Relaxed structures from a DFT study of gaseous In(acac); name: (acetylacetonato)indium

They can include metastable forms and fragments. An ion may have rearranged or come apart. Learned potentials proposed many of the starting structures.

The neutral form of In(acac) (5 C, 7 H, 1 In and 2 O atoms, singlet), relaxed in ωB97X-D3(BJ):
15
pbc="F F F"
In -2.688 -0.653 1.755
C 1.792 -1.314 1.278
C 0.419 -0.771 0.947
O -0.512 -1.128 1.736
C 0.269 0.066 -0.175
C -0.939 0.644 -0.608
C -0.932 1.523 -1.839
O -2.073 0.498 -0.05
H 2.065 -0.995 2.296
H 1.748 -2.414 1.283
H 2.563 -0.981 0.571
H 1.164 0.284 -0.759
H -1.312 2.52 -1.567
H -1.629 1.102 -2.581
H 0.065 1.62 -2.287

The cation of In(acac) (5 C, 7 H, 1 In and 2 O atoms, charge +1, doublet), relaxed in ωB97X-D3(BJ):
15
pbc="F F F"
In -2.986 -0.709 1.922
C 1.78 -1.416 1.224
C 0.409 -0.86 0.973
O -0.546 -1.167 1.688
C 0.264 0.065 -0.167
C -0.982 0.723 -0.605
C -0.889 1.626 -1.799
O -2.053 0.544 -0.02
H 2.492 -0.592 1.398
H 1.765 -2.085 2.093
H 2.131 -1.964 0.334
H 1.167 0.285 -0.744
H -1.873 2.05 -2.032
H -0.507 1.062 -2.667
H -0.17 2.437 -1.598

The anion of In(acac) (5 C, 7 H, 1 In and 2 O atoms, charge -1, doublet), relaxed in ωB97X-D3(BJ):
15
pbc="F F F"
In 3.093 0.594 -0.012
C -0.776 1.251 -2.116
C 0.179 0.737 -1.067
O 1.451 1.111 -1.266
C -0.277 -0.055 0
C 0.447 -0.62 1.062
C -0.243 -1.446 2.121
O 1.769 -0.496 1.252
H -0.757 2.358 -2.157
H -1.814 0.929 -1.925
H -0.482 0.897 -3.124
H -1.355 -0.259 0.005
H -1.327 -1.53 1.939
H 0.184 -2.467 2.162
H -0.091 -1.004 3.125
